Relaxed structures from a DFT study of one added water molecule (whole or as two hydroxyls) in amorphous In-Ga-Zn oxide (In:Ga:Zn = 3:1:2)

They can include metastable forms and reference structures, such as a clean host or a free molecule. Learned potentials proposed many of the starting structures, and made any amorphous part.

A periodic cell (Ga12H2In36O97Zn24), relaxed in r2SCAN:
171
Lattice="12.9662 0 0 0 12.9662 0 0 0 12.9662" pbc="T T T"
O 3.881 3.724 0.022
Ga 0.698 0.489 0.142
Zn 4.493 6.937 0.058
O 6.843 8.646 0.131
Ga 8.946 11.756 0.145
In 10.556 2.066 0.391
O 8.779 3.068 0.492
Zn 7.355 1.798 0.717
In 12.1 5.406 0.681
O 0.986 4.493 0.865
O 5.936 5.814 0.929
Zn 4.001 0.104 0.957
O 4.939 11.154 1.035
Zn 8.697 4.845 1.136
O 12.634 12.245 1.076
O 2.155 0.533 1.247
In 10.921 9.353 1.24
O 7.625 12.857 1.151
In 0.786 10.555 1.481
Zn 4.883 4.296 1.604
In 3.542 9.681 1.708
O 6.138 2.817 1.809
O 11.766 7.321 1.774
O 4.516 7.92 1.809
O 1.567 8.475 1.783
O 9.727 11.302 1.809
In 6.819 7.649 1.925
O 10.569 4.762 1.974
O 9.136 8.48 1.974
O 10.411 1.329 2.419
Ga 1.674 4.245 2.576
O 3.332 5.068 2.582
O 8.146 5.993 2.578
In 6.027 11.845 2.66
Zn 8.832 0.22 2.831
O 4.469 0.505 2.832
In 10.064 6.829 2.943
Zn 0.457 7.366 2.895
O 12.085 10.185 2.875
O 2.338 10.938 2.924
In 11.497 12.318 2.864
O 6.89 9.821 2.965
Zn 10.135 3.208 3.108
In 2.213 0.571 3.309
O 0.462 5.452 3.351
O 1.459 2.643 3.47
In 3.983 6.735 3.636
In 8.924 10.067 3.562
In 5.862 1.999 3.66
O 7.188 0.186 3.787
O 6.082 7.091 3.883
O 0.08 0.089 4.098
O 8.492 3.396 4.175
In 7.097 5.124 4.159
O 9.86 11.961 4.241
O 5.372 3.997 4.405
Zn 2.001 9.608 4.385
Zn 12.836 2.033 4.493
O 10.076 8.545 4.555
O 3.769 8.677 4.632
O 11.427 3.343 4.668
Ga 12.314 4.982 4.723
O 10.704 5.874 4.65
O 0.574 8.24 4.689
In 5.93 9.171 4.736
Zn 11.881 9.407 4.72
O 5.208 11.216 4.687
O 2.69 0.531 5.311
O 3.529 6.136 5.625
O 7.829 10.487 5.574
O 6.071 1.539 5.667
In 6.67 12.444 5.76
In 9.51 3.87 5.899
O 8.06 5.645 5.924
O 1.662 10.833 5.859
In 3.571 11.707 5.926
H 5.207 1.806 6.082
O 11.719 10.732 6.119
In 4.303 4.336 6.237
O 0.232 5.561 6.213
In 10.129 7.063 6.238
In 9.799 11.659 6.307
In 0.208 12.36 6.265
O 0.056 1.679 6.399
Ga 0.53 7.361 6.375
O 6.15 8.09 6.551
In 4.003 7.875 6.802
O 8.315 0.048 6.858
In 2.113 1.806 6.914
O 11.864 8 6.979
O 4.173 2.42 7.051
Ga 7.075 6.528 7.242
Zn 7.796 9.424 7.211
O 5.032 12.512 7.22
O 10.362 5.164 7.25
O 1.92 7.921 7.44
O 3.81 10.034 7.381
O 5.658 5.223 7.507
O 8.731 7.771 7.518
O 11.223 12.933 7.464
O 9.836 2.562 7.624
O 2.017 3.763 7.65
Zn 1.888 9.918 7.691
Zn 11.789 1.889 7.911
O 1.515 0.082 7.953
Zn 0.386 4.753 7.982
O 9.551 10.461 8.096
Ga 8.68 1.208 8.192
In 11.538 9.687 8.182
H 11.149 12.437 8.293
In 5.329 1.292 8.429
O 0.374 10.606 8.506
O 7.195 2.217 8.711
O 6.678 10.048 8.704
Ga 10.316 4.288 8.833
O 4.36 7.549 8.881
In 4.849 11.099 8.899
O 12.06 3.637 8.972
O 7.163 6.609 9.138
O 0.5 6.25 9.254
Zn 2.677 3.425 9.408
Zn 9.086 7.388 9.432
In 5.267 5.589 9.543
O 9.078 0.051 9.621
In 2.4 7.076 9.566
In 0.581 12.303 9.687
O 5.973 12.674 9.668
In 8.288 10.944 9.784
O 11.946 1.14 9.904
O 3.962 1.982 9.931
O 10.425 5.983 9.893
In 6.162 8.379 10.039
O 11.357 8.543 9.962
O 2.987 11.525 9.961
O 3.284 5.171 10.066
O 9.247 3.605 10.217
Ga 12.062 6.86 10.246
O 11.555 11.51 10.27
Ga 7.573 2.96 10.366
O 8.266 8.826 10.463
O 1.876 8.776 10.638
Ga 10.623 0.079 10.654
Zn 3.203 0.317 10.869
O 6.265 4.195 10.86
In 12.535 2.883 10.96
O 1.533 3.272 10.955
O 4.908 9.902 10.978
Ga 3.041 10.11 11.161
O 5.494 6.862 11.315
Zn 11.46 9.921 11.335
O 1.368 0.08 11.448
Zn 9.752 5.015 11.521
Zn 6.402 12.916 11.5
O 6.963 1.812 11.694
In 4.954 2.614 11.735
O 7.57 11.395 11.793
O 12.663 6.656 11.996
Zn 6.827 5.734 12.15
O 4.619 0.539 12.209
O 11.252 4.032 12.21
In 2.282 4.739 12.18
O 9.975 0.225 12.367
O 2.698 6.735 12.391
Zn 8.592 8.428 12.361
O 8.678 6.222 12.53
O 9.83 10.008 12.476
In 1.166 8.112 12.607
Zn 6.035 10.284 12.601
O 12.509 1.849 12.833
O 12.593 9.552 12.887
O 2.458 10.175 12.911

A periodic cell (Ga12H2In36O97Zn24), relaxed in HSE06:
171
Lattice="12.9662 0 0 0 12.9662 0 0 0 12.9662" pbc="T T T"
Ga 0.713 0.477 0.131
Zn 4.493 6.932 0.069
Ga 8.948 11.762 0.14
O 6.852 8.651 0.161
In 10.569 2.023 0.405
O 8.821 3.033 0.608
Zn 7.358 1.799 0.708
In 12.097 5.4 0.674
O 0.972 4.497 0.898
O 5.938 5.816 0.931
Zn 3.997 0.098 0.968
Zn 8.735 4.859 1.128
O 4.948 11.143 1.052
O 12.662 12.229 1.076
O 7.629 12.849 1.138
In 10.934 9.362 1.238
O 2.151 0.544 1.261
In 0.794 10.537 1.481
Zn 4.878 4.292 1.593
In 3.538 9.669 1.684
O 6.105 2.786 1.79
O 11.768 7.32 1.764
O 4.518 7.926 1.832
O 1.559 8.473 1.765
O 9.733 11.319 1.805
In 6.807 7.638 1.93
O 10.588 4.786 1.984
O 9.168 8.498 1.978
O 10.437 1.306 2.432
Ga 1.675 4.266 2.602
O 3.345 5.06 2.617
O 8.164 6.016 2.573
In 6.018 11.831 2.675
Zn 8.846 0.177 2.815
O 4.464 0.495 2.846
In 10.079 6.844 2.939
Zn 0.45 7.381 2.894
O 12.087 10.186 2.866
O 2.349 10.895 2.908
In 11.513 12.31 2.855
O 6.906 9.823 2.989
Zn 10.141 3.205 3.095
In 2.213 0.619 3.312
O 0.483 5.474 3.385
O 1.458 2.66 3.483
In 5.866 1.982 3.633
In 8.933 10.061 3.563
In 4.01 6.726 3.65
O 7.191 0.173 3.774
O 6.097 7.091 3.881
O 0.087 0.093 4.08
O 8.519 3.418 4.183
In 7.144 5.137 4.15
O 9.881 11.923 4.241
O 5.441 3.993 4.382
Zn 2.018 9.606 4.392
Zn 12.823 2.037 4.49
O 10.713 5.907 4.65
O 10.076 8.556 4.562
O 11.43 3.366 4.669
Ga 12.312 5.003 4.728
O 0.573 8.255 4.693
O 3.783 8.655 4.652
In 5.933 9.169 4.735
Zn 11.877 9.422 4.727
O 5.213 11.21 4.692
O 2.679 0.536 5.312
O 6.028 1.516 5.628
O 3.598 6.112 5.639
O 7.833 10.495 5.587
In 6.68 12.442 5.75
In 9.522 3.871 5.899
O 8.057 5.647 5.928
O 1.683 10.856 5.854
In 3.586 11.726 5.919
H 5.174 1.772 6.048
O 11.741 10.752 6.133
In 4.418 4.328 6.201
O 0.221 5.577 6.223
In 10.129 7.071 6.239
In 0.213 12.373 6.237
In 9.806 11.653 6.308
O 0.037 1.649 6.388
Ga 0.519 7.372 6.373
O 6.152 8.098 6.545
O 8.324 0.051 6.83
In 4.008 7.882 6.791
In 2.089 1.801 6.915
O 4.15 2.445 7.028
O 11.854 8.02 6.966
O 10.349 5.166 7.246
Ga 7.077 6.537 7.241
Zn 7.788 9.428 7.216
O 5.046 12.523 7.209
O 1.926 7.932 7.415
O 3.825 10.05 7.371
O 5.694 5.206 7.531
O 8.728 7.769 7.511
O 11.201 12.93 7.47
O 9.812 2.562 7.615
O 1.918 3.683 7.718
Zn 1.897 9.941 7.673
O 1.487 0.071 7.943
Zn 11.775 1.881 7.911
Zn 0.346 4.752 7.991
O 9.575 10.453 8.098
Ga 8.672 1.193 8.178
In 11.559 9.691 8.186
H 11.138 12.433 8.294
In 5.282 1.313 8.417
O 0.393 10.566 8.563
O 7.172 2.178 8.701
O 6.695 10.079 8.73
Ga 10.296 4.29 8.826
O 4.352 7.556 8.86
In 4.85 11.103 8.887
O 12.021 3.631 8.986
O 7.14 6.642 9.134
O 0.476 6.281 9.225
Zn 2.651 3.445 9.447
Zn 9.073 7.383 9.425
In 5.245 5.613 9.542
In 2.38 7.078 9.508
O 9.065 0.027 9.607
In 0.585 12.297 9.687
O 5.816 12.726 9.702
In 8.341 10.894 9.801
O 11.935 1.144 9.907
O 3.942 2.004 9.936
O 10.421 5.988 9.889
In 6.154 8.389 10.034
O 11.358 8.549 9.961
O 2.987 11.489 9.957
O 3.265 5.211 10.051
O 9.2 3.628 10.19
Ga 12.054 6.868 10.245
Ga 7.533 2.975 10.328
O 11.559 11.519 10.273
O 8.262 8.814 10.476
Ga 10.614 0.079 10.637
O 1.912 8.72 10.665
O 6.231 4.2 10.832
Zn 3.245 0.279 10.86
In 12.517 2.876 10.964
O 1.487 3.335 10.982
O 4.918 9.892 10.98
Ga 3.051 10.081 11.156
O 5.486 6.88 11.311
Zn 11.473 9.926 11.336
O 1.385 0.086 11.431
Zn 9.76 5.003 11.502
Zn 6.422 12.94 11.48
O 6.961 1.845 11.686
In 4.941 2.609 11.727
O 7.577 11.401 11.772
O 12.658 6.647 11.992
Zn 6.809 5.738 12.139
O 4.626 0.554 12.229
O 11.242 4.014 12.219
In 2.266 4.745 12.216
O 9.97 0.225 12.35
Zn 8.589 8.441 12.379
O 8.667 6.185 12.522
O 2.684 6.709 12.489
O 9.836 10.014 12.481
In 1.163 8.092 12.61
Zn 6.043 10.286 12.601
O 12.503 1.82 12.818
O 12.599 9.54 12.889
O 2.467 10.172 12.901
O 3.887 3.739 12.965

A periodic cell (Ga12H2In36O97Zn24), relaxed in r2SCAN:
171
Lattice="12.9662 0 0 0 12.9662 0 0 0 12.9662" pbc="T T T"
Zn 4.532 7.025 0.014
Ga 0.653 0.451 0.07
O 6.82 8.654 0.084
Ga 8.945 11.779 0.205
In 10.533 2.071 0.381
O 8.751 3.077 0.427
In 12.144 5.43 0.633
Zn 7.331 1.824 0.793
Zn 3.92 0.027 0.881
O 1.014 4.493 0.863
O 5.936 5.861 0.889
O 4.934 11.187 1.045
Zn 8.742 4.855 1.072
O 12.601 12.271 1.113
O 2.102 0.493 1.191
In 10.912 9.377 1.219
O 7.636 12.898 1.401
Zn 4.869 4.356 1.483
In 0.742 10.564 1.499
O 11.796 7.341 1.727
In 3.521 9.712 1.696
O 6.081 2.867 1.819
O 4.526 7.965 1.797
O 1.563 8.514 1.813
O 9.76 11.243 1.813
O 10.595 4.793 1.906
In 6.85 7.675 1.886
O 9.123 8.46 1.885
O 10.341 1.356 2.424
O 8.164 6 2.501
Ga 1.692 4.213 2.576
O 3.401 4.976 2.669
In 6.036 11.908 2.677
O 4.371 0.479 2.788
In 10.081 6.838 2.889
Zn 0.459 7.335 2.89
O 6.908 9.869 2.918
O 12.047 10.224 2.894
O 2.306 10.979 2.915
In 11.404 12.371 2.882
Zn 8.693 0.491 3.107
Zn 10.225 3.281 3.084
In 2.064 0.518 3.259
O 0.497 5.426 3.351
O 1.45 2.608 3.452
In 8.93 10.095 3.549
In 5.509 2.027 3.587
In 3.984 6.757 3.589
O 6.095 7.065 3.821
O 6.938 0.476 4.041
O 8.55 3.441 4.065
In 7.138 5.123 4.073
O 12.964 0.143 4.178
Zn 1.981 9.57 4.34
O 9.689 12.079 4.264
O 10.015 8.528 4.487
O 5.563 3.8 4.648
O 10.821 5.957 4.582
O 3.781 8.687 4.591
O 5.217 11.202 4.613
Zn 12.874 2.069 4.678
O 11.399 3.338 4.667
Ga 12.34 4.948 4.736
O 0.559 8.223 4.681
In 5.972 9.141 4.695
Zn 11.834 9.328 4.679
O 2.627 0.492 5.249
O 7.744 10.382 5.523
O 3.652 6.143 5.594
H 6.694 3.179 5.726
O 8.066 5.756 5.825
O 1.717 10.785 5.828
In 3.596 11.718 5.844
In 6.754 12.248 5.795
In 9.388 3.739 5.931
O 11.652 10.642 6.062
O 0.295 5.561 6.186
In 10.094 6.998 6.191
In 0.231 12.197 6.272
In 4.215 4.335 6.363
Ga 0.501 7.359 6.39
In 9.988 11.915 6.384
O 0.28 2.52 6.536
O 7.285 3.007 6.505
O 6.138 8.075 6.529
In 4.003 7.914 6.748
In 2.226 1.86 6.845
O 4.338 2.271 6.773
O 8.299 0.117 6.858
O 11.823 7.963 6.97
O 11.511 0.167 7.067
O 5.13 12.546 7.085
H 6.899 3.622 7.172
O 10.272 5.097 7.201
Ga 7.089 6.556 7.201
Zn 7.92 9.469 7.221
O 3.845 10.075 7.341
O 1.926 7.966 7.401
O 5.781 5.06 7.547
O 8.765 7.783 7.511
O 2.401 3.925 7.611
O 9.86 2.525 7.706
Zn 1.922 9.947 7.718
Zn 11.855 1.895 7.826
Zn 0.489 4.542 7.812
O 1.458 0.211 7.877
In 11.514 9.699 8.125
O 9.55 10.534 8.054
Ga 8.651 1.231 8.262
In 5.337 1.332 8.342
O 0.342 10.716 8.347
O 6.726 10.08 8.694
Ga 10.345 4.245 8.805
O 4.375 7.505 8.812
O 7.184 2.165 8.915
In 4.877 11.105 8.857
O 12.104 3.655 8.969
O 0.54 6.182 9.124
O 7.168 6.631 9.1
Zn 2.702 3.481 9.44
Zn 9.11 7.367 9.411
In 5.302 5.583 9.549
In 2.398 7.054 9.47
O 9.044 0.016 9.642
In 0.435 12.409 9.577
O 5.891 12.716 9.617
O 10.466 5.982 9.834
In 8.354 10.913 9.832
O 11.9 1.14 9.889
O 3.954 1.99 9.856
O 11.44 8.539 9.909
O 2.986 11.496 9.867
In 6.179 8.398 9.995
O 3.319 5.212 10.139
Ga 12.133 6.83 10.14
O 9.264 3.62 10.24
O 11.552 11.488 10.304
O 8.296 8.82 10.45
Ga 7.615 2.953 10.524
Ga 10.604 0.05 10.641
O 1.912 8.741 10.592
Zn 3.159 0.296 10.762
In 12.527 2.888 10.932
O 1.53 3.292 10.935
O 6.272 4.191 10.912
O 4.92 9.916 10.943
Ga 3.04 10.114 11.107
O 5.52 6.892 11.278
Zn 11.474 9.88 11.315
O 1.326 0.053 11.367
Zn 6.359 12.919 11.434
Zn 9.809 5.062 11.481
In 4.912 2.583 11.697
O 6.921 1.784 11.795
O 12.741 6.637 11.911
O 7.548 11.448 11.864
O 4.55 0.509 12.143
Zn 6.848 5.757 12.129
O 11.272 4.048 12.2
In 2.277 4.779 12.162
O 9.934 0.23 12.371
Zn 8.602 8.439 12.372
O 9.824 10.034 12.437
O 8.698 6.248 12.48
O 2.709 6.75 12.519
In 1.187 8.135 12.587
Zn 6.011 10.302 12.597
O 12.475 1.827 12.789
O 12.601 9.554 12.883
O 2.46 10.167 12.868
O 3.842 3.692 12.954

A periodic cell (Ga12H2In36O97Zn24), relaxed in HSE06:
171
Lattice="12.9662 0 0 0 12.9662 0 0 0 12.9662" pbc="T T T"
Zn 4.519 7.015 0.016
Ga 0.672 0.445 0.073
O 6.821 8.653 0.112
Ga 8.95 11.771 0.198
In 10.547 2.029 0.395
O 8.792 3.044 0.509
In 12.136 5.425 0.629
Zn 7.334 1.823 0.781
Zn 3.927 0.038 0.902
O 1.005 4.505 0.876
O 5.925 5.857 0.885
Zn 8.762 4.856 1.075
O 4.934 11.179 1.059
O 12.634 12.26 1.123
O 2.107 0.512 1.213
In 10.915 9.377 1.22
O 7.63 12.884 1.393
Zn 4.854 4.347 1.478
In 0.744 10.541 1.504
O 11.783 7.334 1.723
In 3.516 9.7 1.677
O 6.063 2.851 1.801
O 4.516 7.964 1.81
O 1.552 8.502 1.79
O 9.761 11.25 1.809
O 10.605 4.803 1.917
In 6.83 7.651 1.888
O 9.137 8.461 1.88
O 10.367 1.331 2.435
O 8.16 6.004 2.509
Ga 1.687 4.234 2.587
O 3.398 4.986 2.678
In 6.027 11.899 2.685
O 4.387 0.489 2.809
In 10.077 6.841 2.885
Zn 0.444 7.346 2.886
O 6.914 9.873 2.937
O 12.045 10.22 2.884
O 2.313 10.938 2.899
In 11.429 12.356 2.883
Zn 8.717 0.418 3.076
Zn 10.215 3.272 3.084
In 2.068 0.566 3.269
O 0.502 5.44 3.369
O 1.443 2.627 3.454
In 8.93 10.082 3.539
In 5.559 2.022 3.577
In 3.998 6.751 3.602
O 6.095 7.064 3.819
O 6.953 0.454 4.033
O 8.553 3.462 4.084
In 7.148 5.13 4.087
O 0.009 0.146 4.175
O 9.712 12.037 4.261
Zn 1.995 9.575 4.353
O 10.007 8.535 4.481
O 5.583 3.785 4.645
O 10.818 5.983 4.582
O 3.789 8.669 4.607
O 5.216 11.2 4.615
Zn 12.862 2.076 4.678
O 11.395 3.355 4.666
Ga 12.327 4.965 4.733
O 0.557 8.236 4.681
In 5.968 9.145 4.696
Zn 11.824 9.331 4.682
O 2.634 0.504 5.25
O 7.731 10.377 5.528
O 3.675 6.131 5.601
H 6.7 3.195 5.733
O 8.05 5.773 5.83
O 1.737 10.816 5.826
In 3.613 11.74 5.842
In 6.766 12.241 5.787
In 9.386 3.73 5.938
O 11.671 10.645 6.07
O 0.273 5.573 6.189
In 10.082 6.998 6.191
In 0.236 12.203 6.275
In 4.219 4.329 6.372
Ga 0.49 7.367 6.383
In 10.005 11.903 6.379
O 0.28 2.515 6.534
O 7.282 3.039 6.516
O 6.121 8.082 6.521
In 3.997 7.915 6.744
O 8.317 0.096 6.843
In 2.214 1.862 6.846
O 4.319 2.278 6.79
O 11.511 0.171 7.032
O 11.81 7.97 6.954
O 5.154 12.553 7.073
H 6.888 3.661 7.166
O 10.24 5.095 7.199
Ga 7.068 6.571 7.194
Zn 7.924 9.479 7.227
O 3.853 10.091 7.335
O 1.921 7.978 7.385
O 8.757 7.784 7.503
O 2.395 3.912 7.614
O 5.769 5.064 7.556
O 9.853 2.514 7.699
Zn 1.925 9.962 7.702
Zn 11.854 1.89 7.822
Zn 0.488 4.549 7.811
O 1.442 0.222 7.881
In 11.533 9.694 8.12
O 9.574 10.527 8.06
Ga 8.657 1.207 8.248
In 5.313 1.334 8.341
O 0.344 10.725 8.355
O 6.738 10.098 8.717
Ga 10.343 4.247 8.798
O 4.359 7.516 8.801
O 7.178 2.114 8.901
In 4.877 11.097 8.851
O 12.092 3.657 8.971
O 0.533 6.202 9.118
O 7.142 6.656 9.086
Zn 9.091 7.357 9.399
Zn 2.705 3.498 9.455
In 5.285 5.606 9.545
In 2.388 7.057 9.453
In 0.448 12.412 9.589
O 5.778 12.737 9.642
O 9.052 12.953 9.631
O 10.464 5.989 9.831
In 8.385 10.88 9.841
O 11.9 1.142 9.887
O 3.951 2.007 9.866
O 11.462 8.55 9.903
O 2.991 11.47 9.872
In 6.178 8.404 9.995
O 3.312 5.239 10.13
Ga 12.13 6.837 10.143
O 9.235 3.637 10.211
O 11.581 11.504 10.329
Ga 7.589 2.965 10.476
O 8.293 8.808 10.46
Ga 10.609 0.048 10.634
O 1.926 8.713 10.607
Zn 3.2 0.268 10.768
In 12.516 2.884 10.931
O 1.495 3.346 10.928
O 6.253 4.194 10.877
O 4.926 9.903 10.945
Ga 3.048 10.091 11.106
O 5.517 6.904 11.272
Zn 11.488 9.884 11.318
O 1.347 0.064 11.365
Zn 6.379 12.938 11.419
Zn 9.816 5.048 11.467
In 4.913 2.583 11.69
O 6.927 1.812 11.778
O 7.553 11.448 11.85
O 12.723 6.641 11.916
Zn 6.83 5.756 12.121
O 4.566 0.528 12.167
O 11.272 4.036 12.202
In 2.265 4.779 12.174
O 9.932 0.224 12.36
Zn 8.595 8.443 12.39
O 9.829 10.032 12.44
O 8.687 6.208 12.479
O 2.693 6.734 12.543
In 1.181 8.122 12.588
Zn 6.017 10.301 12.602
O 12.47 1.8 12.771
O 3.846 3.705 12.925
O 12.602 9.544 12.893
O 2.467 10.154 12.861
